Relaxed structures from a DFT study of Bi on W's site at the 1/2⟨111⟩ 71° mixed dislocation in W (Im-3m)

They can include metastable forms and reference structures, such as a clean host or a free molecule. Learned potentials proposed many of the starting structures, and made any amorphous part.

The defect in the dipole's cell (BiW608), relaxed in PBEsol with the first 411 atoms held:
609
Lattice="37.532 0 -0.4553 1.2473 31.2353 0.4388 0 0 8.1959" pbc="T T T"
W 36.922 8.81 -0.157
W 25.342 1.913 -0.13
W 33.29 2.059 -0.055
W 29.279 4.149 -0.1
W 21.42 4.219 -0.142
W 37.208 4.397 -0.07
W 25.363 6.362 -0.116
W 33.159 6.452 -0.11
W 17.566 6.561 -0.118
W 29.231 8.595 -0.12
W 21.526 8.669 -0.101
W 17.797 11.057 -0.054
W 37.399 0.061 0.01
W 13.908 8.953 -0.039
W 6.756 9.249 0.12
W 10.371 11.446 0.058
W 6.653 13.708 0.131
W 2.994 11.273 0.212
W 22.564 31.059 0.244
W 3.523 6.744 0.343
W 30.574 30.956 0.372
W 3.838 2.419 0.469
W 34.691 28.949 0.456
W 7.911 0.322 0.568
W 7.907 4.784 0.565
W 15.943 0.062 0.672
W 20.04 2.066 0.737
W 11.978 2.424 0.666
W 35.546 11.012 0.735
W 27.98 1.911 0.811
W 24.043 4.155 0.781
W 31.907 4.207 0.823
W 16.131 4.413 0.751
W 27.957 6.356 0.797
W 20.171 6.474 0.792
W 35.771 6.537 0.798
W 12.288 6.76 0.789
W 24.091 8.611 0.802
W 31.803 8.641 0.783
W 16.423 8.842 0.838
W 20.313 10.959 0.836
W 35.968 2.169 0.872
W 12.826 11.303 0.92
W 16.62 13.393 0.892
W 16.709 17.959 0.935
W 9.076 9.259 1.008
W 9.16 13.718 0.997
W 12.926 15.843 0.955
W 9.161 18.182 1.005
W 5.337 20.39 1.029
W 12.977 20.359 0.983
W 1.452 22.523 1.033
W 16.852 22.491 0.982
W 9.16 22.655 1.008
W 13.052 24.835 1.013
W 5.264 24.85 1.003
W 1.271 26.945 0.972
W 17.036 26.93 1.043
W 9.16 27.111 1.008
W 5.193 29.272 0.968
W 13.122 29.267 1.047
W 5.451 11.428 1.072
W 1.678 13.475 1.123
W 5.385 15.907 1.051
W 1.591 18.018 1.079
W 21.138 28.942 1.104
W 1.912 8.925 1.174
W 25.244 30.956 1.188
W 2.36 4.516 1.311
W 6.277 6.861 1.318
W 33.258 31.059 1.315
W 2.561 0.18 1.399
W 6.558 2.53 1.437
W 37.383 29.07 1.386
W 10.575 0.283 1.526
W 14.682 2.297 1.61
W 10.719 4.663 1.593
W 22.698 1.971 1.667
W 30.627 1.967 1.747
W 26.66 4.128 1.707
W 18.784 4.309 1.671
W 34.549 4.293 1.742
W 22.768 6.404 1.702
W 30.556 6.389 1.712
W 14.949 6.658 1.708
W 26.66 8.584 1.707
W 18.968 8.748 1.732
W 34.368 8.715 1.682
W 11.452 9.096 1.848
W 15.3 11.17 1.795
W 15.421 15.735 1.838
W 7.911 11.514 1.931
W 11.654 13.638 1.864
W 7.902 15.95 1.929
W 11.69 18.141 1.892
W 15.507 20.279 1.878
W 7.886 20.421 1.924
W 4.017 22.598 1.932
W 11.729 22.629 1.912
W 15.649 24.765 1.923
W 7.863 24.883 1.917
W 3.912 27.032 1.891
W 11.777 27.084 1.933
W 7.839 29.327 1.903
W 4.376 9.074 2.019
W 4.16 13.613 1.998
W 4.102 18.114 1.963
W 15.78 29.173 1.978
W 19.877 31.177 2.043
W 0.517 11.131 2.072
W 27.909 30.916 2.146
W 0.861 6.637 2.158
W 35.952 31.177 2.249
W 5.245 0.282 2.342
W 1.129 2.289 2.257
W 5.096 4.655 2.27
W 9.261 2.533 2.429
W 13.256 0.18 2.469
W 17.369 2.176 2.541
W 9.531 6.867 2.54
W 25.342 1.913 2.602
W 29.279 4.149 2.632
W 21.42 4.219 2.59
W 13.451 4.529 2.555
W 25.363 6.362 2.616
W 33.159 6.452 2.622
W 17.566 6.561 2.614
W 29.231 8.595 2.612
W 21.526 8.669 2.631
W 36.922 8.81 2.575
W 37.399 0.061 2.742
W 33.29 2.059 2.677
W 37.208 4.397 2.662
W 13.908 8.953 2.693
W 17.797 11.057 2.678
W 14.137 13.515 2.74
W 10.371 11.446 2.79
W 10.42 15.925 2.807
W 14.206 18.062 2.78
W 6.628 18.173 2.849
W 10.435 20.409 2.82
W 6.588 22.644 2.835
W 14.294 22.57 2.815
W 2.66 24.786 2.824
W 10.456 24.877 2.831
W 6.541 27.09 2.815
W 2.529 29.18 2.769
W 10.478 29.326 2.844
W 6.756 9.249 2.852
W 2.994 11.273 2.944
W 6.653 13.708 2.863
W 2.88 15.809 2.904
W 2.798 20.323 2.869
W 14.401 27.02 2.856
W 18.451 29.062 2.905
W 22.564 31.059 2.976
W 3.523 6.744 3.075
W 30.574 30.956 3.104
W 3.838 2.419 3.201
W 34.69 28.949 3.188
W 7.911 0.322 3.3
W 7.907 4.784 3.297
W 15.943 0.062 3.404
W 11.978 2.424 3.398
W 27.98 1.911 3.543
W 20.04 2.066 3.469
W 24.043 4.155 3.513
W 16.131 4.413 3.483
W 27.957 6.356 3.529
W 20.171 6.474 3.524
W 35.771 6.537 3.53
W 12.288 6.76 3.521
W 24.091 8.611 3.534
W 31.803 8.641 3.515
W 35.546 11.012 3.467
W 35.968 2.169 3.604
W 31.907 4.207 3.555
W 16.423 8.842 3.57
W 20.313 10.959 3.568
W 16.62 13.393 3.624
W 9.076 9.259 3.741
W 12.826 11.303 3.652
W 9.16 13.718 3.729
W 12.926 15.843 3.687
W 16.709 17.959 3.667
W 9.161 18.182 3.737
W 12.977 20.359 3.715
W 16.852 22.491 3.714
W 9.16 22.655 3.74
W 13.052 24.835 3.745
W 5.264 24.85 3.735
W 1.271 26.945 3.704
W 9.16 27.111 3.74
W 5.193 29.272 3.7
W 5.451 11.428 3.804
W 5.385 15.907 3.783
W 1.591 18.018 3.811
W 5.337 20.39 3.761
W 1.452 22.523 3.765
W 17.036 26.93 3.775
W 21.138 28.942 3.835
W 13.122 29.267 3.779
W 1.912 8.925 3.906
W 1.678 13.475 3.855
W 25.244 30.956 3.92
W 2.36 4.516 4.043
W 6.277 6.861 4.05
W 33.258 31.059 4.047
W 2.561 0.18 4.131
W 37.383 29.07 4.118
W 6.558 2.53 4.169
W 10.576 0.283 4.258
W 14.682 2.297 4.342
W 10.719 4.663 4.325
W 22.698 1.971 4.399
W 26.66 4.128 4.439
W 18.784 4.309 4.403
W 22.768 6.404 4.434
W 30.556 6.389 4.444
W 14.949 6.658 4.44
W 26.66 8.584 4.439
W 34.368 8.715 4.414
W 30.627 1.967 4.479
W 34.549 4.293 4.474
W 18.968 8.748 4.464
W 15.3 11.17 4.526
W 11.452 9.096 4.58
W 11.655 13.638 4.596
W 15.421 15.735 4.57
W 11.69 18.141 4.624
W 15.507 20.279 4.61
W 11.729 22.629 4.644
W 7.863 24.883 4.649
W 3.912 27.032 4.623
W 7.839 29.327 4.635
W 7.911 11.514 4.663
W 4.16 13.613 4.73
W 7.902 15.95 4.661
W 4.102 18.114 4.695
W 7.886 20.421 4.656
W 4.017 22.598 4.664
W 15.649 24.765 4.655
W 11.777 27.084 4.665
W 15.78 29.173 4.71
W 4.376 9.074 4.751
W 0.517 11.131 4.804
W 19.877 31.177 4.775
W 0.861 6.637 4.89
W 27.908 30.916 4.878
W 1.129 2.289 4.989
W 5.096 4.655 5.002
W 35.952 31.177 4.981
W 5.245 0.282 5.074
W 13.256 0.18 5.201
W 9.261 2.533 5.161
W 25.342 1.913 5.334
W 17.369 2.176 5.273
W 21.42 4.219 5.322
W 13.451 4.529 5.287
W 25.363 6.362 5.348
W 17.566 6.561 5.346
W 9.53 6.866 5.272
W 29.231 8.595 5.344
W 36.922 8.81 5.307
W 33.29 2.059 5.409
W 29.279 4.149 5.364
W 37.207 4.397 5.394
W 33.159 6.452 5.354
W 21.526 8.669 5.363
W 13.908 8.953 5.425
W 17.797 11.057 5.41
W 37.399 0.061 5.474
W 10.371 11.446 5.522
W 14.137 13.515 5.472
W 10.42 15.925 5.539
W 14.206 18.062 5.511
W 14.294 22.57 5.547
W 6.541 27.09 5.547
W 2.529 29.18 5.501
W 6.756 9.249 5.584
W 6.653 13.708 5.595
W 2.88 15.809 5.636
W 6.628 18.173 5.581
W 2.798 20.323 5.601
W 10.435 20.409 5.552
W 6.588 22.644 5.567
W 2.66 24.786 5.556
W 10.456 24.877 5.563
W 14.401 27.02 5.588
W 18.451 29.062 5.637
W 10.478 29.326 5.576
W 2.994 11.273 5.676
W 22.564 31.059 5.708
W 3.523 6.744 5.807
W 30.574 30.956 5.836
W 3.838 2.419 5.933
W 34.69 28.949 5.92
W 7.911 0.322 6.032
W 7.907 4.784 6.029
W 15.943 0.062 6.136
W 11.978 2.424 6.13
W 20.04 2.066 6.201
W 24.043 4.155 6.245
W 16.131 4.413 6.215
W 31.803 8.641 6.246
W 35.546 11.012 6.199
W 27.98 1.911 6.275
W 35.968 2.169 6.336
W 31.907 4.207 6.287
W 27.957 6.356 6.261
W 20.171 6.474 6.256
W 35.771 6.537 6.262
W 12.288 6.76 6.253
W 24.091 8.611 6.266
W 16.423 8.842 6.302
W 20.313 10.959 6.3
W 12.826 11.303 6.384
W 16.62 13.393 6.356
W 12.926 15.843 6.419
W 16.709 17.959 6.399
W 12.977 20.359 6.447
W 16.852 22.491 6.446
W 1.271 26.945 6.436
W 5.193 29.272 6.432
W 9.076 9.26 6.472
W 5.451 11.428 6.536
W 9.16 13.718 6.46
W 5.385 15.907 6.515
W 1.591 18.018 6.543
W 9.161 18.182 6.469
W 5.337 20.39 6.493
W 1.452 22.523 6.497
W 9.16 22.655 6.472
W 13.052 24.835 6.477
W 5.264 24.85 6.467
W 17.036 26.93 6.507
W 9.16 27.111 6.472
W 13.122 29.267 6.511
W 1.912 8.925 6.638
W 1.678 13.475 6.587
W 21.138 28.942 6.567
W 25.244 30.956 6.652
W 2.36 4.516 6.775
W 6.277 6.861 6.782
W 33.258 31.059 6.779
W 2.561 0.18 6.863
W 6.558 2.53 6.901
W 37.383 29.07 6.85
W 10.575 0.283 6.99
W 22.698 1.971 7.132
W 14.682 2.297 7.074
W 18.784 4.309 7.135
W 10.719 4.663 7.057
W 34.368 8.715 7.146
W 30.627 1.967 7.211
W 26.66 4.128 7.171
W 34.549 4.293 7.206
W 22.768 6.404 7.166
W 30.556 6.389 7.176
W 14.949 6.658 7.172
W 26.66 8.584 7.171
W 18.968 8.748 7.196
W 11.452 9.096 7.312
W 15.3 11.17 7.259
W 11.654 13.638 7.328
W 15.421 15.735 7.302
W 15.507 20.279 7.342
W 7.911 11.514 7.395
W 7.902 15.95 7.393
W 4.102 18.114 7.427
W 11.69 18.141 7.356
W 7.886 20.421 7.388
W 4.017 22.598 7.396
W 11.729 22.629 7.376
W 15.649 24.765 7.387
W 7.863 24.883 7.381
W 3.912 27.032 7.355
W 11.777 27.084 7.397
W 15.78 29.173 7.442
W 7.839 29.327 7.367
W 4.376 9.074 7.483
W 0.517 11.131 7.536
W 4.16 13.613 7.462
W 19.877 31.177 7.507
W 0.861 6.637 7.622
W 27.909 30.916 7.61
W 1.129 2.289 7.721
W 5.096 4.655 7.734
W 35.952 31.177 7.713
W 5.245 0.282 7.806
W 13.256 0.18 7.933
W 9.261 2.532 7.893
W 17.369 2.176 8.005
W 13.451 4.529 8.019
W 9.531 6.866 8.004
W 14.137 13.515 8.204
W 14.206 18.062 8.244
W 2.529 29.18 8.234
W 10.42 15.925 8.271
W 6.628 18.173 8.313
W 2.798 20.323 8.333
W 10.435 20.409 8.284
W 6.588 22.644 8.299
W 14.294 22.57 8.279
W 2.66 24.786 8.288
W 10.456 24.877 8.295
W 14.401 27.02 8.32
W 6.541 27.09 8.279
W 10.478 29.326 8.308
W 2.88 15.809 8.368
W 18.451 29.062 8.369
W 33.024 10.912 -0.154
W 36.727 13.34 -0.214
W 25.384 10.827 -0.106
W 29.193 13.059 -0.136
W 21.612 13.175 -0.065
W 26.279 24.389 0.171
W 22.366 26.712 0.159
W 26.558 28.709 0.285
W 30.728 26.591 0.443
W 35.309 20.107 0.647
W 34.963 24.603 0.557
W 31.72 13.121 0.748
W 35.436 15.551 0.689
W 31.672 17.619 0.718
W 31.457 22.168 0.7
W 27.934 10.815 0.79
W 24.128 13.095 0.824
W 27.919 15.269 0.785
W 24.154 17.593 0.848
Bi 27.91 19.733 0.783
W 20.396 15.502 0.875
W 20.516 20.069 0.915
W 24.357 22.147 0.86
W 20.867 24.582 1.004
W 25.097 26.584 1.122
W 29.263 28.711 1.277
W 29.551 24.394 1.398
W 33.463 26.725 1.404
W 37.81 20.226 1.524
W 33.915 22.314 1.544
W 37.583 24.702 1.461
W 34.231 13.219 1.634
W 37.922 15.684 1.57
W 34.148 17.761 1.593
W 30.484 10.846 1.684
W 22.841 10.877 1.73
W 26.658 13.05 1.71
W 30.442 15.317 1.666
W 26.632 17.454 1.744
W 30.446 19.815 1.675
W 26.723 22.059 1.737
W 19.11 13.279 1.779
W 22.89 15.392 1.758
W 19.198 17.845 1.82
W 22.983 19.937 1.793
W 19.395 22.397 1.873
W 23.527 24.482 1.922
W 19.687 26.827 1.962
W 23.839 28.819 2.047
W 27.915 26.462 2.15
W 31.984 28.823 2.245
W 36.147 26.842 2.329
W 36.436 22.43 2.418
W 32.302 24.499 2.372
W 36.727 13.34 2.518
W 32.944 15.426 2.542
W 36.632 17.895 2.473
W 32.85 19.967 2.513
W 25.384 10.826 2.626
W 33.023 10.915 2.577
W 29.193 13.059 2.597
W 25.395 15.3 2.642
W 29.174 17.518 2.591
W 29.068 22.001 2.601
W 21.611 13.175 2.666
W 17.909 15.618 2.722
W 21.679 17.722 2.704
W 25.445 19.796 2.656
W 21.907 22.287 2.75
W 18.021 20.182 2.766
W 18.253 24.679 2.831
W 26.275 24.401 2.914
W 22.366 26.713 2.89
W 26.558 28.71 3.017
W 30.729 26.591 3.175
W 34.962 24.603 3.29
W 35.435 15.553 3.422
W 35.318 20.107 3.381
W 31.454 22.175 3.436
W 27.934 10.816 3.522
W 31.72 13.12 3.482
W 27.92 15.271 3.522
W 31.672 17.618 3.456
W 24.126 13.089 3.557
W 20.398 15.502 3.607
W 24.156 17.596 3.584
W 27.909 19.721 3.579
W 20.516 20.069 3.647
W 24.36 22.15 3.597
W 20.869 24.582 3.736
W 25.092 26.592 3.857
W 29.261 28.711 4.009
W 29.562 24.38 4.123
W 33.465 26.725 4.134
W 37.582 24.702 4.193
W 37.921 15.684 4.301
W 34.148 17.764 4.324
W 37.808 20.226 4.257
W 33.914 22.313 4.275
W 30.483 10.844 4.416
W 26.655 13.051 4.44
W 34.233 13.219 4.366
W 30.435 15.33 4.391
W 30.386 19.815 4.377
W 26.743 21.999 4.438
W 22.842 10.878 4.463
W 19.11 13.279 4.51
W 22.893 15.391 4.488
W 26.653 17.504 4.45
W 22.995 19.936 4.517
W 19.196 17.844 4.55
W 19.392 22.398 4.604
W 23.53 24.486 4.653
W 19.688 26.827 4.694
W 23.839 28.818 4.781
W 27.912 26.454 4.881
W 31.984 28.823 4.977
W 32.3 24.501 5.107
W 36.146 26.842 5.062
W 36.631 17.895 5.207
W 32.826 19.966 5.242
W 36.436 22.43 5.152
W 33.023 10.914 5.309
W 29.195 13.06 5.33
W 36.727 13.34 5.251
W 32.941 15.425 5.275
W 29.175 17.514 5.313
W 29.067 22.009 5.324
W 25.385 10.826 5.359
W 21.61 13.175 5.4
W 25.4 15.312 5.375
W 21.678 17.725 5.436
W 25.433 19.798 5.385
W 17.909 15.618 5.455
W 18.021 20.182 5.498
W 21.907 22.286 5.481
W 26.269 24.374 5.642
W 18.253 24.679 5.563
W 22.364 26.713 5.624
W 26.559 28.709 5.75
W 30.733 26.599 5.903
W 34.961 24.604 6.021
W 35.308 20.108 6.11
W 31.722 13.116 6.211
W 27.917 15.271 6.243
W 35.434 15.552 6.153
W 31.671 17.622 6.178
W 27.91 19.72 6.183
W 31.454 22.171 6.158
W 27.934 10.816 6.253
W 24.128 13.094 6.287
W 20.397 15.503 6.338
W 24.154 17.592 6.306
W 24.361 22.154 6.321
W 20.507 20.069 6.376
W 20.868 24.582 6.467
W 25.096 26.584 6.585
W 29.262 28.712 6.741
W 29.557 24.407 6.85
W 37.583 24.702 6.925
W 33.463 26.725 6.868
W 37.922 15.684 7.034
W 37.808 20.226 6.989
W 33.914 22.315 7.006
W 30.484 10.845 7.149
W 34.232 13.218 7.099
W 30.442 15.317 7.123
W 34.147 17.761 7.057
W 30.375 19.814 7.105
W 22.842 10.879 7.195
W 26.657 13.05 7.173
W 19.11 13.279 7.243
W 22.89 15.392 7.222
W 26.653 17.508 7.171
W 22.971 19.937 7.247
W 26.743 21.991 7.162
W 19.196 17.844 7.284
W 19.392 22.398 7.338
W 23.527 24.484 7.387
W 19.687 26.827 7.427
W 23.839 28.818 7.513
W 27.91 26.462 7.612
W 31.984 28.823 7.711
W 32.303 24.498 7.837
W 36.146 26.842 7.794
W 36.629 17.896 7.938
W 36.434 22.429 7.882
W 32.944 15.426 8.005
W 29.195 17.463 8.019
W 32.838 19.966 7.966
W 29.087 22.069 8.027
W 25.394 15.299 8.099
W 25.373 19.796 8.085
W 17.909 15.618 8.186
W 21.678 17.722 8.167
W 18.019 20.183 8.232
W 21.906 22.287 8.212
W 18.253 24.679 8.295
